Relaxed structures: amorphous Zr49Bi46Al5 oxide

A learned potential made each cell by melting and quenching, and DFT then relaxed it at 0 K.

A cell of the glass, with its volume free (Al2Bi16O63Zr18), relaxed in r2SCAN+rVV10:
99
Lattice="11.4946 0 0 0 11.4946 0 0 0 11.4946" pbc="T T T"
Zr 0.559 9.98 0.07
O 10.792 2.218 0.498
O 9.041 6.387 0.489
O 10.214 10.81 0.531
O 2.169 1.413 0.583
Zr 1.146 3.065 0.68
O 2.895 6.996 0.699
Bi 4.134 5.229 0.992
O 0.054 8.26 1.095
Bi 6.677 1.586 1.447
O 7.641 3.529 1.452
O 6.233 6.076 1.504
O 1.808 10.423 1.647
O 4.988 11.056 1.552
Zr 3.249 0.433 1.903
O 4.307 2.333 2.12
Zr 10.195 6.925 2.092
O 9.937 4.701 2.171
O 7.745 11.155 2.326
Bi 1.862 8.196 2.516
O 1.195 3.65 2.585
Bi 9.793 10.749 2.725
Zr 7.433 4.928 2.872
O 9.447 8.687 2.881
O 0.425 6.488 3.156
O 3.168 6.144 3.367
Bi 10.362 3.09 3.463
O 8.562 6.516 3.486
O 6.528 1.688 3.726
O 4.008 9.15 3.703
Bi 5.924 10.706 3.707
O 5.743 4.411 3.838
O 3.546 0.627 3.975
Bi 4.992 7.224 4.04
Zr 4.617 2.723 4.077
Zr 1.674 5.011 4.058
O 0.799 9.557 4.105
O 8.43 3.611 4.263
O 6.74 8.816 4.456
O 2.919 3.569 4.931
O 11.204 4.388 4.883
Zr 8.53 8.066 4.874
O 9.488 10.085 5.075
Bi 2.93 10.536 5.332
Zr 7.46 2.318 5.564
O 10.453 7.385 5.597
Zr 11.367 9.202 5.739
O 5.347 2.206 5.972
Al 11.054 5.793 5.961
O 1.345 5.944 6.007
O 4.21 7.315 6.007
O 9.444 1.698 6.117
O 7.681 6.719 6.112
O 4.937 10.308 6.168
O 7.26 0.379 6.414
O 0.683 2.106 6.37
O 1.478 8.647 6.888
Zr 9.133 11.18 6.933
Bi 2.556 2.77 7.028
O 11.215 10.804 7.024
O 3.02 0.532 7.119
O 7.637 3.624 7.131
O 10.103 5.032 7.222
Zr 10.672 2.995 7.307
Zr 2.65 6.988 7.314
Bi 5.832 8.354 7.346
O 8.811 9.138 7.264
Bi 5.253 0.45 7.522
Zr 8.057 5.618 7.736
O 3.286 5.147 8.149
O 6.082 6.117 8.236
O 0.865 3.768 8.381
O 3.987 8.165 8.45
Bi 1.322 10.458 8.571
O 6.053 10.149 8.774
O 9.942 2.281 9.018
Al 4.863 5.052 8.966
O 8.75 7.007 9.038
O 9.131 11.07 9.016
Bi 7.207 2.639 9.143
O 5.238 3.372 9.225
Zr 9.336 8.929 9.219
O 1.845 6.971 9.295
O 11.281 9.115 9.628
O 7.856 4.558 9.718
Zr 1.574 5.031 9.725
O 0.404 0.142 10.153
O 4.615 5.949 10.491
Zr 3.489 7.949 10.463
Zr 9.986 0.869 10.551
O 2.364 9.584 10.551
O 8.016 8.948 10.808
Bi 6.399 10.32 10.869
Bi 7.094 6.814 10.963
O 8.096 1.445 11.108
O 2.648 4.039 11.089
O 0.144 4.707 11.107
O 5.317 8.543 11.146
Bi 9.467 4.183 11.48

A cell of the glass, with its volume free (Al2Bi18O66Zr18), relaxed in r2SCAN+rVV10:
104
Lattice="11.5296 0 0 0 11.5296 0 0 0 11.5296" pbc="T T T"
O 10.534 4.975 0.251
Zr 8.96 10.994 0.273
O 10.279 9.062 0.412
O 3.374 9.127 0.493
Zr 6.855 2.09 0.573
O 3.493 2.442 0.703
O 5.507 7.272 0.712
Zr 1.475 2.253 0.775
Bi 4.018 5.21 0.949
O 8.126 6.657 0.914
Bi 4.155 11.193 1.178
Zr 0.724 5.509 1.275
Zr 7.047 8.498 1.446
O 6.426 4.213 1.519
O 8.489 0.998 1.615
O 0.958 0.63 1.701
O 2.455 6.425 1.87
O 10.898 6.948 1.938
O 5.717 9.882 1.92
O 5.757 1.167 2.051
O 8.606 9.829 2.081
O 0.904 3.661 2.331
Zr 10.892 9.008 2.368
O 1.378 9.303 2.491
Bi 9.778 2.529 2.813
Bi 3.34 8.283 2.77
Zr 7.068 5.447 2.99
O 4.833 5.824 3.076
O 8.797 4.452 3.308
O 7.129 7.543 3.298
O 10.885 10.799 3.378
Zr 1.489 11.226 3.465
Bi 7.477 11.262 3.52
O 2.558 1.583 3.627
Bi 4.611 2.457 3.671
O 3.412 10.474 3.81
O 8.604 1.55 4.315
O 10.831 8.266 4.283
Zr 1.353 3.126 4.365
Bi 10.374 6.163 4.469
O 11.099 2.237 4.643
O 6.304 4.475 4.614
O 2.9 7.182 4.809
O 8.563 9.836 4.807
O 3.319 3.897 4.885
O 0.757 4.943 4.894
Zr 4.27 5.737 4.992
O 5.933 9.955 5.088
Zr 7.24 8.368 5.339
Zr 10.662 10.087 5.337
O 1.084 10.655 5.366
O 8.479 6.613 5.537
O 4.641 1.561 5.576
O 5.696 6.943 5.807
Bi 4.167 10.794 5.842
Zr 9.449 2.034 6.222
O 10.004 0.082 6.49
Bi 7.092 4.703 6.535
O 7.513 2.604 6.555
O 1.609 2.907 6.566
O 11.18 6.508 6.589
Bi 1.836 7.886 6.726
O 10.148 3.843 6.79
O 4.944 4.554 6.902
O 10.067 8.951 6.944
Zr 0.489 4.635 6.986
Zr 3.644 3.026 7.053
O 3.861 8.79 7.1
O 2.298 5.8 7.39
O 7.256 8.369 7.436
Bi 9.419 7.109 7.782
Bi 5.327 7.573 8.008
O 4.374 1.557 8.229
O 9.22 1.482 8.349
Bi 9.487 10.557 8.383
O 0.256 10.506 8.543
O 6.778 11.046 8.503
Bi 7.04 1.605 8.688
O 3.089 3.688 9.043
O 0.271 4.836 9.006
O 1.807 7.765 8.96
Bi 0.308 1.063 9.303
Zr 1.998 5.754 9.63
O 10.38 8.123 9.562
O 5.23 8.933 9.828
O 8.854 5.918 9.95
Zr 3.874 2.127 10.12
Bi 10.025 3.779 10.075
Al 6.196 10.433 10.065
Bi 0.726 9.113 10.248
O 2.096 1.062 10.506
O 3.745 6.484 10.535
O 5.71 2.896 10.606
O 10.456 11.435 10.566
O 5.052 0.104 10.811
O 7.654 0.751 10.762
O 11.376 2.43 11.091
Bi 7.078 5.276 11.077
O 0.648 6.838 11.086
Al 4.376 8.049 11.095
O 7.472 9.681 11.145
Zr 10.03 6.986 11.331
O 8.263 3.501 11.442
O 1.942 4.537 11.451

A cell of the glass, with its volume free (AlBi17O63Zr18), relaxed in r2SCAN+rVV10:
99
Lattice="11.2357 0 0 0 11.2357 0 0 0 11.2357" pbc="T T T"
O 8.808 8.502 0.01
Zr 0.891 3.842 0.1
O 5.225 1.575 0.303
Bi 4.319 6.291 0.444
O 10.185 3.649 0.608
O 6.61 6.316 0.628
Bi 8.229 4.818 0.934
Zr 9.188 10.384 0.85
O 6.937 10.51 0.906
O 2.277 0.768 1.178
O 8.745 1.173 1.186
O 4.774 4.101 1.222
O 2.5 7.773 1.161
O 10.891 7.244 1.345
O 11.102 10.669 1.343
O 1.457 5.212 1.54
Zr 3.518 2.4 1.641
Bi 2.945 9.829 1.729
Zr 6.627 1.171 1.751
Bi 6.517 8.513 1.79
O 1.412 2.795 2.061
Zr 0.517 0.896 2.595
O 7.047 3.099 2.553
Zr 1.331 7.055 2.621
O 4.71 1.126 2.684
O 4.856 6.388 2.658
O 4.762 9.125 2.843
O 8.713 9.498 2.793
Bi 9.339 7.399 3.001
Zr 5.543 4.452 3.286
O 3.523 3.484 3.517
O 7.325 5.523 3.549
O 6.899 0.267 3.618
Zr 1.335 4.171 3.605
O 1.92 0.033 3.67
O 2.477 5.955 3.915
O 11.158 8.121 3.907
O 2.408 8.516 3.892
O 11.071 2.55 3.992
Bi 8.937 3.554 3.958
O 10.977 5.526 3.984
O 10.618 11.015 4.013
Zr 4.114 7.327 4.315
Bi 4.785 11.064 4.503
Bi 8.563 10.758 4.719
O 5.525 2.992 4.947
Zr 0.969 9.816 4.863
O 6.058 8.067 4.989
O 5.171 5.561 5.142
O 8.869 1.758 5.203
O 8.891 7.3 5.18
Al 3.667 3.033 5.318
O 1.791 3.379 5.416
Zr 7.143 6.3 5.455
O 3.66 1.322 5.806
O 8.012 4.301 5.886
Zr 10.847 6.779 5.898
Zr 11.133 2.159 6.134
O 6.122 10.698 6.236
O 0.608 0.228 6.268
O 2.647 9.887 6.27
Bi 6.862 2.523 6.534
O 3.986 7.422 6.515
O 0.221 8.651 6.452
O 1.407 6.222 6.575
O 10.887 4.163 6.699
O 3.67 3.982 6.84
Zr 5.751 8.882 7.019
Zr 2.517 0.509 7.275
O 6.489 6.805 7.358
Zr 1.736 4.412 7.527
O 1.456 2.275 7.646
Zr 4.735 5.537 7.584
O 9.875 6.569 7.71
Bi 2.333 8.137 7.689
O 9.939 1.529 7.767
O 6.11 3.93 7.95
Bi 10.406 10.717 8.129
Bi 9.638 4.64 8.436
O 4.247 9.263 8.36
O 2.971 5.709 8.586
O 6.913 9.209 8.599
O 3.62 0.916 8.93
O 1.174 10.883 8.887
O 0.443 4.591 9.385
O 5.347 5.762 9.62
Bi 7.071 7.252 9.752
Bi 5.193 10.406 9.943
O 9.567 10.985 10.144
Bi 5.326 3.392 10.151
Zr 2.136 0.819 10.36
O 9.202 5.878 10.397
Bi 9.462 1.969 10.451
Bi 10.542 7.496 10.552
O 0.356 1.832 10.724
O 7.383 3.484 10.771
O 3.233 10.268 10.824
O 2.735 2.892 10.899
O 5.435 8.409 11.061

A cell of the glass, with its volume free (Al2Bi16O63Zr18), relaxed in r2SCAN+rVV10:
99
Lattice="11.2805 0 0 0 11.2805 0 0 0 11.2805" pbc="T T T"
O 6.922 5.242 0.01
Bi 7.068 1.137 0.328
O 8.818 11.061 0.436
O 1.719 7.667 0.572
O 5.558 2.982 0.883
O 2.516 10.919 1.02
Zr 1.437 1.683 1.399
O 0.139 9.366 1.674
Zr 3.566 6.994 1.779
Bi 9.21 9.459 1.803
O 4.937 8.58 1.905
Bi 6.84 4.488 2.095
O 5.161 0.517 2.174
Al 4.723 2.218 2.207
O 7.7 1.706 2.278
O 4.876 5.454 2.347
O 0.549 3.265 2.413
O 1.872 5.941 2.512
O 10.227 6.849 2.465
Zr 3.786 10.284 2.539
O 3.048 2.066 2.577
O 7.345 6.851 2.559
O 7.158 10.036 2.782
O 11.266 0.667 2.852
Zr 0.696 7.751 2.953
O 2.661 8.486 3.1
Bi 9.766 2.173 3.272
O 5.526 3.019 3.567
Zr 6.265 8.343 3.564
O 2.425 11.109 3.783
Zr 0.986 4.669 3.916
Zr 8.926 6.409 3.939
Bi 6.802 0.457 3.996
O 2.88 3.948 4.324
O 10.059 4.644 4.318
O 10.883 9.088 4.345
O 4.904 9.909 4.32
O 8.943 0.553 4.451
Bi 4.887 4.801 4.647
O 4.87 7.312 4.644
Zr 0.576 10.912 4.554
O 7.478 5.021 4.667
O 0.701 6.615 4.715
O 8.024 8.192 4.671
Bi 3.175 1.809 4.864
O 1.147 1.52 5.492
Zr 3.73 8.692 5.694
O 10.028 2.432 5.765
Zr 8.79 4.073 6.047
O 1.069 4.292 6.019
O 9.426 6.675 6.035
Zr 9.36 9.008 6.029
O 2.03 9.903 6.03
O 7.744 10.505 6.216
O 4.652 3.312 6.346
O 10.534 10.813 6.283
O 7.556 2.338 6.517
Zr 8.963 0.842 6.735
Bi 0.117 6.3 6.888
O 3.015 7.263 6.969
O 5.091 9.097 7.093
Zr 0.377 2.729 7.171
O 10.138 4.386 7.524
Bi 6.765 6.687 7.465
O 10.776 8.484 7.519
O 7.421 4.637 7.578
Bi 3.063 4.974 7.591
Zr 5.851 2.592 7.759
O 8.209 8.631 7.782
O 5.622 0.671 7.942
Bi 1.024 10.422 7.889
Zr 6.611 10.186 8.042
O 1.797 1.354 8.176
O 10.311 1.556 8.277
O 5.065 5.843 8.6
O 8.319 0.017 8.714
O 1.342 3.824 8.71
O 3.971 3.123 8.899
Bi 3.786 7.913 9.15
Zr 9.568 8.206 9.331
Al 2.361 2.507 9.382
O 2.422 6.16 9.384
O 7.827 6.698 9.358
O 6.515 3.256 9.596
O 2.177 9.428 9.566
Bi 8.368 4.415 9.671
O 10.746 6.64 9.65
O 6.136 9.1 9.683
O 10.676 9.864 9.936
Zr 9.842 0.626 10.089
Bi 4.862 4.469 10.545
O 8.79 2.261 10.811
Bi 0.978 5.839 10.88
O 2.291 2.593 11.121
O 0.335 0.622 11.175
O 4.338 6.862 11.206
Bi 6.708 7.609 11.224
O 8.833 8.32 11.268
Zr 1.118 9.878 11.276

A cell of the glass, with its volume free (Al2Bi16O61Zr17), relaxed in r2SCAN+rVV10:
96
Lattice="11.1944 0 0 0 11.1944 0 0 0 11.1944" pbc="T T T"
O 9.295 0.561 0.234
Zr 5.011 1.132 0.245
Bi 1.389 2.507 0.225
O 9.832 8.943 0.401
O 1.759 9.162 0.424
O 7.063 2.282 0.642
O 2.962 4.279 0.668
O 4.666 8.903 0.678
O 8.492 4.803 0.888
O 6.382 11.018 1.312
O 0.457 5.154 1.43
O 0.543 0.074 1.484
O 5.329 6.172 1.722
O 4.63 2.407 1.782
O 3.7 0.099 1.97
Bi 8.115 0.908 2.03
Al 2.121 4.976 2.032
Zr 1.92 10.104 2.22
Bi 6.113 3.941 2.441
Bi 9.833 7.868 2.425
Zr 5.15 9.78 2.491
O 8.451 9.484 2.82
O 2.775 6.357 2.885
O 1.774 3.459 3.019
Bi 10.651 3.888 3.149
Zr 3.263 2.011 3.217
O 0.473 8.82 3.171
O 5.887 8.138 3.493
O 7.088 2.403 3.585
O 4.332 4.178 3.707
Zr 4.743 6.408 3.666
O 3.355 9.187 3.651
O 1.983 0.417 3.935
O 0.09 5.729 4.102
O 5.851 10.816 4.132
O 6.501 5.439 4.349
O 9.143 7.449 4.441
Bi 1.606 7.312 4.572
O 10.982 2.308 4.694
Bi 7.569 9.029 4.729
O 4.331 1.71 4.85
O 9.251 4.536 4.927
Bi 11.081 11.061 4.974
O 8.235 0.085 5.119
Zr 6.563 1.314 5.175
Al 9.967 6.191 5.392
Bi 3.427 10.451 5.442
O 3.758 6.421 5.508
Zr 7.328 4.76 5.99
Bi 3.71 3.684 6.132
O 1.383 9.75 6.056
O 8.07 2.625 6.297
O 0.155 6.874 6.334
O 9.968 9.453 6.443
Bi 10.156 3.007 6.475
O 5.786 3.34 6.48
O 4.764 8.908 6.571
O 8.781 6.033 6.763
O 10.665 0.877 6.925
O 6.017 0.388 7.015
O 6.314 6.227 7.277
Zr 4.311 6.946 7.396
Bi 8.752 10.894 7.358
Zr 0.219 8.438 7.607
O 3.864 2.095 7.688
O 3.792 5.021 7.963
O 2.368 7.664 8.039
Zr 5.469 9.902 8.218
O 7.395 9.084 8.272
Zr 5.811 2.006 8.352
Zr 8.045 6.95 8.471
Bi 2.274 0.944 8.669
O 9.919 7.625 8.695
O 3.556 10.28 8.847
O 7.526 2.779 9.062
O 4.91 8.105 9.137
O 0.999 9.485 9.242
O 9.675 10.394 9.341
O 8.439 5.211 9.435
O 2.051 3.238 9.521
O 5.896 0.328 9.63
Bi 9.635 1.711 9.676
Zr 2.814 8.577 9.829
Zr 3.648 4.543 9.985
O 0.455 0.965 10.078
O 5.056 2.851 10.125
O 5.656 5.262 10.284
O 3.377 6.614 10.475
O 7.321 7.52 10.532
Zr 7.202 4.031 10.615
Bi 8.009 9.643 10.631
O 3.085 1.013 10.683
O 10.514 3.359 10.751
Zr 0.018 10.265 10.91
Bi 10.166 5.469 10.956
Zr 5.37 7.124 11.161

A cell of the glass, with its volume free (Al2Bi16O61Zr17), relaxed in r2SCAN+rVV10:
96
Lattice="11.2097 0 0 0 11.2097 0 0 0 11.2097" pbc="T T T"
Zr 6.967 3.783 0.085
O 5.918 10.52 0.173
Zr 0.672 3.141 0.302
O 3.019 8.745 0.256
Bi 5.124 7.021 0.503
O 7.284 1.547 0.613
Bi 0.81 7.597 0.655
O 7.183 8.128 0.657
O 5.215 3.206 1.076
O 2.545 3.5 1.127
O 6.757 5.637 1.051
O 8.578 3.775 1.202
O 3.359 0.028 1.389
Zr 5.234 1.046 1.493
Zr 7.524 10.016 1.504
Zr 8.477 6.739 1.742
O 0.757 9.472 1.737
Zr 9.133 1.924 1.807
O 2.174 6.837 2.11
O 10.446 7.356 2.147
O 11.07 2.69 2.215
O 9.268 10.988 2.173
O 5.084 8.25 2.373
Bi 3.038 9.269 2.354
O 6.314 11.014 2.739
Bi 3.786 3.87 2.873
O 8.247 8.563 2.86
Bi 10.41 9.273 3.22
O 4.539 1.821 3.298
O 8.295 5.861 3.496
O 8.375 2.121 3.633
Al 0.5 3.349 3.706
Al 1.63 6.331 3.715
O 2.148 2.765 3.836
O 0.41 5.086 3.792
Bi 5.985 7.857 4.296
O 2.997 5.593 4.535
Bi 7.425 4.299 4.575
O 1.155 7.799 4.556
O 2.144 10.859 4.69
Bi 7.241 0.603 4.847
O 5.686 5.701 4.853
Zr 3.261 1.36 4.953
O 10.89 2.985 5.237
O 4.117 8.588 5.186
Zr 2.213 9.079 5.623
O 4.278 3.057 5.75
O 6.711 9.56 5.783
O 9.039 11.082 5.92
Bi 11.177 0.683 6.039
O 4.753 0.459 6.061
Bi 10.859 4.932 6.11
Zr 4.148 5.07 6.113
O 8.713 4.685 6.235
O 7.13 2.027 6.52
O 0.272 9.643 6.498
O 2.018 1.72 6.58
Bi 8.66 9.123 6.804
O 2.308 4.855 7.25
O 5.927 4.267 7.328
Bi 5.153 9.73 7.298
Zr 5.245 2.176 7.437
O 4.569 6.495 7.544
O 2.539 8.966 7.658
Bi 8.396 2.928 8.022
O 11.041 3.758 8.006
O 0.023 0.953 8.189
O 7.937 7.082 8.245
Zr 1.566 2.724 8.288
Zr 0.635 9.014 8.401
O 7.186 9.793 8.427
O 5.269 0.343 8.519
O 3.681 2.805 8.55
Zr 6.271 5.836 8.575
O 0.602 7.031 8.723
O 9.794 9.344 8.737
O 8.603 0.913 8.936
Bi 2.65 6.125 8.9
O 6.558 2.481 9.314
Bi 9.968 5.664 9.458
O 7.847 4.726 9.636
O 5.933 7.563 9.764
Zr 10.194 0.118 9.869
Zr 6.79 0.442 9.881
O 1.988 4.268 9.897
Zr 7.882 8.398 9.879
O 0.776 10.163 10.045
O 5.048 4.869 10.109
O 1.811 1.833 10.231
Bi 3.044 10.863 10.485
Zr 3.783 3.253 10.578
O 4.535 1.376 10.756
O 8.495 10.298 10.809
O 9.294 7.153 10.861
O 10.374 1.661 11.153
O 10.9 4.813 11.177
